Relaxed surfaces of InPSi2 (Pmn21)

Miller indices refer to the conventional cell with roughly a = 4.0 Å, b = 8.0 Å, c = 5.7 Å. A slab's termination, or an adsorbate's site, needn't be the most stable one. Unless it was free, the lattice is the bulk crystal's, which may come from another functional.

A (010) slab (4 In, 4 P and 8 Si atoms), relaxed in r2SCAN:
16
Lattice="3.9681 0 0 0 5.6949 0 0 0 28.1872" pbc="T T F"
P 0 1.128 6.973
In 1.984 2.579 7.565
Si 0 0.212 9.055
Si 1.984 4.576 9.22
Si 0 1.693 10.923
Si 1.984 3.035 11.032
In 0 0.056 12.939
P 1.984 4.152 13
P 0 1.304 15.187
In 1.984 2.903 15.249
Si 0 0.187 17.155
Si 1.984 4.541 17.264
Si 0 1.728 18.967
Si 1.984 3.059 19.132
In 0 5.427 20.622
P 1.984 3.975 21.215
